Relaxed surfaces of CdTiB2O6 (R-3)

Miller indices refer to the conventional cell with roughly a = 4.8 Å, c = 15.5 Å. A slab's termination, or an adsorbate's site, needn't be the most stable one. Unless it was free, the lattice is the bulk crystal's, which may come from another functional.

A (10-14) slab (6 B, 3 Cd, 18 O and 3 Ti atoms), relaxed in r2SCAN:
30
Lattice="4.7906 0 0 0 7.5103 0 0 0 22.2065" pbc="T T F"
O 4.293 5.315 7.472
O 0.977 1.711 7.674
B 0 6.359 8.115
O 3.493 2.324 8.174
Cd 2.443 4.478 8.237
O 1.401 6.587 8.187
B 0.063 2.47 8.349
Ti 2.355 0.73 8.474
O 3.987 7.266 8.844
O 0.553 3.397 9.269
O 1.865 1.008 10.243
O 3.21 4.711 10.437
O 1.018 5.448 11.047
Cd 0 0 11.103
B 2.414 1.995 11.064
Ti 0 3.755 11.103
B 2.377 5.515 11.143
O 3.773 2.062 11.159
O 1.581 2.799 11.769
O 2.926 6.503 11.963
O 4.238 4.114 12.937
O 0.804 0.244 13.363
Ti 2.435 6.781 13.733
B 4.727 5.04 13.857
O 3.389 0.923 14.02
Cd 2.347 3.032 13.969
O 1.297 5.186 14.033
B 0 1.152 14.092
O 3.813 5.799 14.533
O 0.497 2.195 14.735

A (10-14) slab with H added as an adsorbate (12 B, 6 Cd, 1 H, 36 O and 6 Ti atoms, net moment 1 μB), relaxed in r2SCAN with the first 36 atoms held:
61
Lattice="4.7906 7.5103 0 -4.7906 7.5103 0 0 0 22.2065" pbc="T T F"
O -0.497 5.315 6.222
O -0.497 12.825 6.222
O 0.977 1.711 6.424
O 0.977 9.221 6.424
O -1.297 2.324 6.924
B 0 6.359 6.865
O -3.389 6.587 6.937
O 1.401 6.587 6.937
O -1.297 9.834 6.924
B 0 13.869 6.865
Cd -2.347 4.478 6.987
Cd 2.443 4.478 6.987
B 0.063 2.47 7.099
B 0.063 9.98 7.099
Ti -2.435 8.24 7.224
Ti 2.355 8.24 7.224
O -0.804 7.266 7.594
O 3.987 7.266 7.594
O 0.553 3.397 8.019
O 0.553 10.907 8.019
O -2.926 8.518 8.993
O 1.865 8.518 8.993
O -1.581 4.711 9.187
O -1.581 12.222 9.187
O 1.018 5.448 9.797
B -2.377 9.506 9.814
B 2.414 9.506 9.814
O 1.018 12.959 9.797
Cd 0 0 9.853
O -1.018 2.062 9.909
Ti 0 3.755 9.853
B -2.414 5.515 9.893
B 2.377 5.515 9.893
Cd 0 7.51 9.853
O -1.018 9.572 9.909
Ti 0 11.265 9.853
O 1.571 10.3 10.519
O 1.594 2.773 10.562
O -1.857 6.492 10.732
O 2.925 6.496 10.718
O -0.491 11.67 11.71
O -0.59 4.004 11.788
O -3.976 7.77 12.114
O 0.777 7.768 12.147
Ti -2.302 6.758 12.501
Ti 2.398 6.764 12.534
B -0.051 4.957 12.636
Cd -2.288 10.597 12.631
Cd 2.248 10.56 12.649
B -0.049 12.605 12.649
O 1.304 5.038 12.829
O -1.426 8.461 12.81
O 3.434 8.534 12.846
O 1.318 12.749 12.832
B -0.004 1.043 12.871
B -0.018 8.668 12.871
O -0.927 5.799 13.294
O -0.959 13.323 13.351
O 0.46 9.722 13.522
O 0.69 1.941 13.729
H 0.104 2.414 14.326

A (10-14) slab (12 B, 6 Cd, 36 O and 6 Ti atoms), relaxed in r2SCAN with the first 36 atoms held:
60
Lattice="4.7906 7.5103 0 -4.7906 7.5103 0 0 0 22.2065" pbc="T T F"
O -0.497 5.315 6.222
O -0.497 12.825 6.222
O 0.977 1.711 6.424
O 0.977 9.221 6.424
O -1.297 2.324 6.924
B 0 6.359 6.865
O -3.389 6.587 6.937
O 1.401 6.587 6.937
O -1.297 9.834 6.924
B 0 13.869 6.865
Cd -2.347 4.478 6.987
Cd 2.443 4.478 6.987
B 0.063 2.47 7.099
B 0.063 9.98 7.099
Ti -2.435 8.24 7.224
Ti 2.355 8.24 7.224
O -0.804 7.266 7.594
O 3.987 7.266 7.594
O 0.553 3.397 8.019
O 0.553 10.907 8.019
O -2.926 8.518 8.993
O 1.865 8.518 8.993
O -1.581 4.711 9.187
O -1.581 12.222 9.187
O 1.018 5.448 9.797
B -2.377 9.506 9.814
B 2.414 9.506 9.814
O 1.018 12.959 9.797
Cd 0 0 9.853
O -1.018 2.062 9.909
Ti 0 3.755 9.853
B -2.414 5.515 9.893
B 2.377 5.515 9.893
Cd 0 7.51 9.853
O -1.018 9.572 9.909
Ti 0 11.265 9.853
O 1.581 2.799 10.519
O 1.581 10.309 10.519
O -1.865 6.503 10.713
O 2.926 6.502 10.714
O -0.554 4.116 11.686
O -0.548 11.622 11.687
O -3.983 7.755 12.117
O 0.805 7.752 12.115
Ti -2.352 6.782 12.482
Ti 2.437 6.78 12.484
B -0.062 5.04 12.608
B -0.06 12.55 12.607
Cd -2.442 10.544 12.719
Cd 2.35 10.543 12.72
B 0.001 1.153 12.842
O 1.298 5.183 12.784
O -1.399 8.437 12.77
O 3.39 8.43 12.771
B 0.003 8.662 12.845
O 1.3 12.697 12.782
O -0.975 5.801 13.283
O -0.975 13.306 13.282
O 0.493 2.202 13.48
O 0.503 9.703 13.488

A (10-14) slab (12 B, 6 Cd, 36 O and 6 Ti atoms), relaxed in HSE06+D4 with the first 36 atoms held:
60
Lattice="4.7906 7.5103 0 -4.7906 7.5103 0 0 0 22.2065" pbc="T T F"
O -0.497 5.315 6.222
O -0.497 12.825 6.222
O 0.977 1.711 6.424
O 0.977 9.221 6.424
O -1.297 2.324 6.924
B 0 6.359 6.865
O -3.389 6.587 6.937
O 1.401 6.587 6.937
O -1.297 9.834 6.924
B 0 13.869 6.865
Cd -2.347 4.478 6.987
Cd 2.443 4.478 6.987
B 0.063 2.47 7.099
B 0.063 9.98 7.099
Ti -2.435 8.24 7.224
Ti 2.355 8.24 7.224
O -0.804 7.266 7.594
O 3.987 7.266 7.594
O 0.553 3.397 8.019
O 0.553 10.907 8.019
O -2.926 8.518 8.993
O 1.865 8.518 8.993
O -1.581 4.711 9.187
O -1.581 12.222 9.187
O 1.018 5.448 9.797
B -2.377 9.506 9.814
B 2.414 9.506 9.814
O 1.018 12.959 9.797
Cd 0 0 9.853
O -1.018 2.062 9.909
Ti 0 3.755 9.853
B -2.414 5.515 9.893
B 2.377 5.515 9.893
Cd 0 7.51 9.853
O -1.018 9.572 9.909
Ti 0 11.265 9.853
O 1.58 2.803 10.507
O 1.58 10.313 10.507
O -1.869 6.5 10.71
O 2.922 6.5 10.71
O -0.539 4.114 11.666
O -0.539 11.624 11.666
O -3.983 7.743 12.097
O 0.807 7.743 12.097
Ti -2.356 6.775 12.464
Ti 2.434 6.775 12.464
B -0.058 5.045 12.581
B -0.058 12.556 12.581
O -1.401 8.416 12.748
O 3.39 8.416 12.748
Cd -2.462 10.524 12.701
Cd 2.329 10.524 12.701
B -0.002 1.133 12.823
O 1.297 5.193 12.768
B -0.002 8.644 12.823
O 1.297 12.704 12.768
O -0.982 5.798 13.246
O -0.982 13.309 13.246
O 0.494 2.174 13.465
O 0.494 9.684 13.465

A (10-14) slab with H added as an adsorbate (12 B, 6 Cd, 1 H, 36 O and 6 Ti atoms, net moment 1 μB), relaxed in HSE06+D4 with the first 36 atoms held:
61
Lattice="4.7906 7.5103 0 -4.7906 7.5103 0 0 0 22.2065" pbc="T T F"
O -0.497 5.315 6.222
O -0.497 12.825 6.222
O 0.977 1.711 6.424
O 0.977 9.221 6.424
O -1.297 2.324 6.924
B 0 6.359 6.865
O -3.389 6.587 6.937
O 1.401 6.587 6.937
O -1.297 9.834 6.924
B 0 13.869 6.865
Cd -2.347 4.478 6.987
Cd 2.443 4.478 6.987
B 0.063 2.47 7.099
B 0.063 9.98 7.099
Ti -2.435 8.24 7.224
Ti 2.355 8.24 7.224
O -0.804 7.266 7.594
O 3.987 7.266 7.594
O 0.553 3.397 8.019
O 0.553 10.907 8.019
O -2.926 8.518 8.993
O 1.865 8.518 8.993
O -1.581 4.711 9.187
O -1.581 12.222 9.187
O 1.018 5.448 9.797
B -2.377 9.506 9.814
B 2.414 9.506 9.814
O 1.018 12.959 9.797
Cd 0 0 9.853
O -1.018 2.062 9.909
Ti 0 3.755 9.853
B -2.414 5.515 9.893
B 2.377 5.515 9.893
Cd 0 7.51 9.853
O -1.018 9.572 9.909
Ti 0 11.265 9.853
O 1.581 2.792 10.527
O 1.573 10.313 10.496
O -1.861 6.496 10.711
O 2.928 6.501 10.682
O -0.583 4.018 11.708
O -0.466 11.668 11.676
O -3.959 7.77 12.104
O 0.77 7.784 12.086
Ti -2.295 6.752 12.47
B -0.035 4.945 12.586
Ti 2.401 6.777 12.556
Cd 2.233 10.529 12.632
Cd -2.258 10.613 12.617
B -0.028 12.605 12.621
O 1.3 4.988 12.812
O -1.433 8.439 12.766
O 3.477 8.594 12.837
B -0.027 8.655 12.819
O 1.341 12.744 12.789
B 0.03 1.071 12.853
O -0.924 5.79 13.223
O -0.933 13.298 13.329
O 0.434 9.709 13.482
O 0.742 1.962 13.697
H 0.161 2.442 14.289
